Relaxed crystal structures

AgSO3F (P21), relaxed in r2SCAN:
{"group": "P2_1", "cell": {"a": 4.975, "b": 5.046, "c": 6.736, "beta": 93.19}, "sites": [["Ag", "2a", 0.2125, 0, 0.7652], ["S", "2a", 0.2407, -0.0287, 0.2494], ["F", "2a", 0.4349, 0.1615, 0.3842], ["O", "2a", 0.0908, 0.8364, 0.3974], ["O", "2a", 0.4258, 0.8103, 0.1438], ["O", "2a", 0.087, 0.1569, 0.1241]]}

AgBe2(BO3)F2 (R32), relaxed in r2SCAN:
{"group": "R32", "cell": {"a": 4.417, "c": 15.977}, "sites": [["Ag", "3a", 0, 0, 0], ["B", "3b", 0, 0, 0.5], ["Be", "6c", 0, 0, 0.2026], ["F", "6c", 0, 0, 0.2978], ["O", "9e", 0.31, 0, 0.5]]}

AgNS2O4F2 (C2), relaxed in r2SCAN:
{"group": "C2", "cell": {"a": 8.612, "b": 4.971, "c": 7.27, "beta": 109.96}, "sites": [["Ag", "2b", 0, 0.5, 0.5], ["N", "2a", 0, 0.1429, 0], ["S", "4c", 0.0698, -0.0089, 0.1998], ["O", "4c", 0.9625, 0.7872, 0.2289], ["O", "4c", 0.1408, 0.1818, 0.3539], ["F", "4c", 0.2247, 0.8289, 0.1881]]}

AgBPO2F5 (P1), relaxed in r2SCAN:
{"group": "P1", "cell": {"a": 7.155, "b": 5.004, "c": 4.927, "alpha": 118.96, "beta": 74.88, "gamma": 101.57}, "sites": [["Ag", "1a", 0.52, 0.54, 0.52], ["P", "1a", 0.1606, 0.0141, 0.9733], ["B", "1a", 0.7658, 0.9152, 0.0736], ["O", "1a", 0.2306, 0.7325, 0.7001], ["F", "1a", 0.2867, 0.3035, 0.9749], ["O", "1a", 0.9552, 0.0875, 1.0249], ["F", "1a", 0.1886, 0.0397, 0.2853], ["F", "1a", 0.7362, 0.9119, 0.3623], ["F", "1a", 0.6216, 0.0709, 0.0762], ["F", "1a", 0.7591, 0.6176, 0.8288]]}

AgCSO3F3 (R3), relaxed in r2SCAN:
{"group": "R3", "cell": {"a": 5.659, "c": 15.927}, "sites": [["Ag", "3a", 0, 0, 0.428], ["S", "3a", 0, 0, 0.058], ["C", "3a", 0, 0, 0.9417], ["O", "9b", 0.2612, 0.025, 0.0802], ["F", "9b", 0.224, 0.2192, 0.9132]]}
